Relaxed structures from a DFT study of CH3CH(C)NCHC adsorbed on Ni(111)

They can include metastable forms and reference structures, such as a clean host or a free molecule. Learned potentials proposed many of the starting structures, and made any amorphous part.

A slab (C5H5NNi64, net moment 36.9 μB), relaxed in rev-vdW-DF2 with the first 32 atoms held:
75
Lattice="9.8909 0 0 -4.9455 8.5658 0 0 0 25" pbc="T T F"
Ni 0 0 6
Ni 2.473 0 6
Ni 4.946 0 6
Ni 7.418 0 6
Ni -1.236 2.141 6
Ni 1.236 2.141 6
Ni 3.709 2.141 6
Ni 6.182 2.141 6
Ni -2.473 4.283 6
Ni 0 4.283 6
Ni 2.473 4.283 6
Ni 4.946 4.283 6
Ni -3.709 6.424 6
Ni -1.236 6.424 6
Ni 1.236 6.424 6
Ni 3.709 6.424 6
Ni 0 1.428 8.019
Ni 2.473 1.428 8.019
Ni 4.946 1.428 8.019
Ni 7.418 1.428 8.019
Ni -1.236 3.569 8.019
Ni 1.236 3.569 8.019
Ni 3.709 3.569 8.019
Ni 6.182 3.569 8.019
Ni -2.473 5.71 8.019
Ni 0 5.71 8.019
Ni 2.473 5.71 8.019
Ni 4.946 5.71 8.019
Ni -3.709 7.852 8.019
Ni -1.236 7.852 8.019
Ni 1.236 7.852 8.019
Ni 3.709 7.852 8.019
Ni 1.245 0.71 10.028
Ni 3.726 0.705 10.047
Ni 6.189 0.71 10.018
Ni 8.658 0.71 10.033
Ni 4.952 2.846 10.036
Ni 7.419 2.849 10.041
Ni 0.003 2.853 10.028
Ni 2.481 2.851 10.03
Ni -1.23 4.997 10.038
Ni 1.24 4.997 10.032
Ni 3.713 4.995 10.031
Ni 6.189 4.992 10.032
Ni -2.461 7.137 10.037
Ni 0.006 7.135 10.017
Ni 2.472 7.139 10.039
Ni 4.95 7.136 10.032
Ni 2.455 0.008 12.026
Ni -1.207 2.15 12.028
Ni 1.244 2.138 12.028
Ni 3.692 2.154 12.029
Ni -2.467 4.282 12.038
Ni 0.007 4.254 12.026
Ni 2.485 4.279 12.03
Ni 4.951 4.284 12.033
Ni -3.705 6.418 12.034
Ni 3.727 6.412 12.031
Ni -4.928 8.556 12.031
Ni 6.188 2.171 12.111
Ni -1.252 6.404 12.108
Ni 1.254 6.393 12.099
Ni 2.525 8.558 12.092
Ni 0.008 8.556 12.152
C 6.25 0.751 13.265
C -0.005 7.066 13.283
C 6.358 0.534 14.696
C 0.05 7.107 14.779
H -0.209 4.96 15.03
H 1.491 5.508 15.083
H -0.983 7.332 15.123
H 6.965 1.263 15.255
C 0.463 5.755 15.385
N 0.878 8.15 15.379
H 0.416 5.817 16.48

A slab (C5H5NNi64, net moment 37.2 μB), relaxed in rev-vdW-DF2 with the first 32 atoms held:
75
Lattice="9.8909 0 0 -4.9455 8.5658 0 0 0 25" pbc="T T F"
Ni 0 0 6
Ni 2.473 0 6
Ni 4.946 0 6
Ni 7.418 0 6
Ni -1.236 2.141 6
Ni 1.236 2.141 6
Ni 3.709 2.141 6
Ni 6.182 2.141 6
Ni -2.473 4.283 6
Ni 0 4.283 6
Ni 2.473 4.283 6
Ni 4.946 4.283 6
Ni -3.709 6.424 6
Ni -1.236 6.424 6
Ni 1.236 6.424 6
Ni 3.709 6.424 6
Ni 0 1.428 8.019
Ni 2.473 1.428 8.019
Ni 4.946 1.428 8.019
Ni 7.418 1.428 8.019
Ni -1.236 3.569 8.019
Ni 1.236 3.569 8.019
Ni 3.709 3.569 8.019
Ni 6.182 3.569 8.019
Ni -2.473 5.71 8.019
Ni 0 5.71 8.019
Ni 2.473 5.71 8.019
Ni 4.946 5.71 8.019
Ni -3.709 7.852 8.019
Ni -1.236 7.852 8.019
Ni 1.236 7.852 8.019
Ni 3.709 7.852 8.019
Ni 1.24 0.705 10.032
Ni 3.713 0.71 10.029
Ni 6.189 0.707 10.036
Ni 8.655 0.705 10.034
Ni 0.005 2.847 10.033
Ni 7.42 2.848 10.032
Ni 2.48 2.853 10.029
Ni 4.95 2.853 10.03
Ni -1.233 4.994 10.032
Ni 1.247 4.996 10.031
Ni 3.718 4.998 10.04
Ni 6.184 4.992 10.031
Ni -2.472 7.134 10.032
Ni 0.006 7.137 10.03
Ni 2.482 7.133 10.04
Ni 4.954 7.136 10.031
Ni 1.25 2.137 12.028
Ni 3.715 2.135 12.025
Ni 6.182 2.133 12.023
Ni -1.232 2.164 12.033
Ni -2.439 4.26 12.031
Ni 0.009 4.276 12.031
Ni 2.457 4.262 12.028
Ni -1.232 6.418 12.028
Ni 1.215 6.406 12.027
Ni -2.466 8.556 12.023
Ni 0 8.563 12.028
Ni 0.018 0.033 12.1
Ni 7.397 0.004 12.113
Ni 4.958 4.251 12.107
Ni -3.678 6.402 12.111
Ni 3.722 6.414 12.164
C 4.997 5.652 13.293
C 3.707 7.91 13.28
C 3.939 7.89 14.712
C 5.013 5.731 14.789
H 4.684 3.597 15.099
H 3.193 4.581 15.111
H 6.071 5.655 15.114
H 8.532 0.201 15.276
C 4.247 4.551 15.424
N 4.513 6.961 15.392
H 4.302 4.633 16.518

A slab (C5H5NNi64, net moment 36.2 μB), relaxed in rev-vdW-DF2 with the first 32 atoms held:
75
Lattice="9.8909 0 0 -4.9455 8.5658 0 0 0 25" pbc="T T F"
Ni 0 0 6
Ni 2.473 0 6
Ni 4.946 0 6
Ni 7.418 0 6
Ni -1.236 2.141 6
Ni 1.236 2.141 6
Ni 3.709 2.141 6
Ni 6.182 2.141 6
Ni -2.473 4.283 6
Ni 0 4.283 6
Ni 2.473 4.283 6
Ni 4.946 4.283 6
Ni -3.709 6.424 6
Ni -1.236 6.424 6
Ni 1.236 6.424 6
Ni 3.709 6.424 6
Ni 0 1.428 8.019
Ni 2.473 1.428 8.019
Ni 4.946 1.428 8.019
Ni 7.418 1.428 8.019
Ni -1.236 3.569 8.019
Ni 1.236 3.569 8.019
Ni 3.709 3.569 8.019
Ni 6.182 3.569 8.019
Ni -2.473 5.71 8.019
Ni 0 5.71 8.019
Ni 2.473 5.71 8.019
Ni 4.946 5.71 8.019
Ni -3.709 7.852 8.019
Ni -1.236 7.852 8.019
Ni 1.236 7.852 8.019
Ni 3.709 7.852 8.019
Ni 1.267 0.72 9.984
Ni 3.724 0.709 10.026
Ni 8.649 0.705 10.01
Ni 0.008 2.85 10.017
Ni 2.489 2.861 10.021
Ni 4.955 2.862 10.02
Ni 7.415 2.856 10.021
Ni 1.238 4.998 10.025
Ni 3.722 4.994 10.021
Ni -0.016 7.124 10.039
Ni 4.952 7.116 9.999
Ni 6.195 0.707 10.058
Ni -1.257 4.977 10.069
Ni 6.197 5.002 10.112
Ni -2.495 7.12 10.071
Ni 2.473 7.151 10.061
Ni 0.075 0.018 11.927
Ni 2.51 0.004 12.026
Ni -1.149 2.124 12.013
Ni 1.286 2.142 12.004
Ni 3.704 2.135 12.025
Ni 0.024 4.287 12.027
Ni 2.466 4.275 12.024
Ni 4.909 4.264 12.033
Ni 1.2 6.402 12.027
Ni -0.018 8.536 12.03
Ni 6.127 2.125 12.068
Ni -1.286 6.389 12.059
Ni 3.676 6.391 12.065
Ni 2.456 8.537 12.175
Ni 7.407 4.236 12.279
Ni 6.113 6.45 12.323
C 4.7 7.362 13.24
C 7.431 2.635 13.257
N 8.008 0.392 13.943
C 8.198 1.728 14.079
C 4.075 8.005 14.485
H -0.984 2.096 14.836
H 2.6 6.468 14.865
H 4.854 8.565 15.04
C 3.41 6.981 15.404
H 4.149 6.231 15.72
H 2.995 7.48 16.292

A slab (C5H5NNi64, net moment 37.3 μB), relaxed in rev-vdW-DF2 with the first 32 atoms held:
75
Lattice="9.8909 0 0 -4.9455 8.5658 0 0 0 25" pbc="T T F"
Ni 0 0 6
Ni 2.473 0 6
Ni 4.946 0 6
Ni 7.418 0 6
Ni -1.236 2.141 6
Ni 1.236 2.141 6
Ni 3.709 2.141 6
Ni 6.182 2.141 6
Ni -2.473 4.283 6
Ni 0 4.283 6
Ni 2.473 4.283 6
Ni 4.946 4.283 6
Ni -3.709 6.424 6
Ni -1.236 6.424 6
Ni 1.236 6.424 6
Ni 3.709 6.424 6
Ni 0 1.428 8.019
Ni 2.473 1.428 8.019
Ni 4.946 1.428 8.019
Ni 7.418 1.428 8.019
Ni -1.236 3.569 8.019
Ni 1.236 3.569 8.019
Ni 3.709 3.569 8.019
Ni 6.182 3.569 8.019
Ni -2.473 5.71 8.019
Ni 0 5.71 8.019
Ni 2.473 5.71 8.019
Ni 4.946 5.71 8.019
Ni -3.709 7.852 8.019
Ni -1.236 7.852 8.019
Ni 1.236 7.852 8.019
Ni 3.709 7.852 8.019
Ni 1.244 0.713 10.032
Ni 3.721 0.721 10.04
Ni 6.19 0.705 10.026
Ni 8.658 0.711 10.042
Ni 0.004 2.847 10.038
Ni 2.481 2.852 10.043
Ni 4.945 2.855 10.008
Ni 7.43 2.853 10.023
Ni -1.231 4.991 10.026
Ni 1.244 4.993 10.03
Ni 3.716 4.991 10.043
Ni 6.181 4.982 10.041
Ni -2.467 7.135 10.034
Ni 0.008 7.136 10.026
Ni 2.482 7.14 10.041
Ni 4.95 7.131 10.033
Ni 1.239 2.134 12.033
Ni -2.437 4.319 12.022
Ni 0.007 4.272 12.025
Ni 2.455 4.293 12.032
Ni -3.699 6.419 12.032
Ni -1.225 6.417 12.03
Ni 1.249 6.423 12.027
Ni 3.717 6.425 12.036
Ni -4.908 8.543 12.034
Ni -0.014 8.517 12.021
Ni -2.464 8.559 12.032
Ni -1.217 2.129 12.132
Ni 3.699 2.132 12.119
Ni 6.202 2.131 12.062
Ni 4.948 4.294 12.122
Ni 2.493 8.556 12.143
C 7.38 1.455 13.293
C 4.99 2.826 13.26
C 5.134 2.729 14.702
C 7.254 1.512 14.787
H 7.189 0.461 15.14
H -0.486 1.581 15.138
H -1.279 3.182 15.116
H 4.333 3.188 15.303
C 8.506 2.135 15.439
N 6.084 2.168 15.363
H 8.398 2.105 16.531

A slab (C5H5NNi64, net moment 36.4 μB), relaxed in rev-vdW-DF2 with the first 32 atoms held:
75
Lattice="9.8909 0 0 -4.9455 8.5658 0 0 0 25" pbc="T T F"
Ni 0 0 6
Ni 2.473 0 6
Ni 4.946 0 6
Ni 7.418 0 6
Ni -1.236 2.141 6
Ni 1.236 2.141 6
Ni 3.709 2.141 6
Ni 6.182 2.141 6
Ni -2.473 4.283 6
Ni 0 4.283 6
Ni 2.473 4.283 6
Ni 4.946 4.283 6
Ni -3.709 6.424 6
Ni -1.236 6.424 6
Ni 1.236 6.424 6
Ni 3.709 6.424 6
Ni 0 1.428 8.019
Ni 2.473 1.428 8.019
Ni 4.946 1.428 8.019
Ni 7.418 1.428 8.019
Ni -1.236 3.569 8.019
Ni 1.236 3.569 8.019
Ni 3.709 3.569 8.019
Ni 6.182 3.569 8.019
Ni -2.473 5.71 8.019
Ni 0 5.71 8.019
Ni 2.473 5.71 8.019
Ni 4.946 5.71 8.019
Ni -3.709 7.852 8.019
Ni -1.236 7.852 8.019
Ni 1.236 7.852 8.019
Ni 3.709 7.852 8.019
Ni 1.234 0.691 10.033
Ni 3.715 0.702 10.028
Ni 6.196 0.709 10.04
Ni -0.006 2.812 10.008
Ni 2.473 2.843 10.02
Ni 4.957 2.849 10.03
Ni 7.435 2.845 10.048
Ni -1.226 5.001 10.013
Ni 1.259 4.998 9.982
Ni 3.721 5 10.025
Ni 6.193 4.997 10.026
Ni 0.005 7.134 10.031
Ni 4.953 7.147 10.033
Ni 2.485 7.152 10.042
Ni 8.634 0.72 10.126
Ni -2.444 7.119 10.06
Ni 0.087 4.2 11.93
Ni 1.279 2.091 12.028
Ni 3.719 2.132 12.023
Ni 6.177 2.152 12.033
Ni 2.523 4.238 12.002
Ni 4.961 4.277 12.025
Ni 1.294 6.324 12.019
Ni 3.755 6.405 12.031
Ni 6.174 6.425 12.02
Ni -2.474 8.556 12.026
Ni 4.939 0.032 12.068
Ni 9.874 0.009 12.062
Ni 7.405 4.276 12.067
Ni -1.244 6.412 12.165
Ni -1.224 2.201 12.321
Ni 2.446 8.552 12.273
C -1.135 3.869 13.245
C 1.087 7.724 13.26
N -0.559 6.087 13.921
C 0.684 6.608 14.08
C -0.878 4.74 14.48
H -2.943 5.251 14.877
H 1.345 6.191 14.855
H 0.001 4.351 15.031
C -2.086 4.816 15.412
H 7.531 3.805 15.746
H -1.854 5.437 16.288
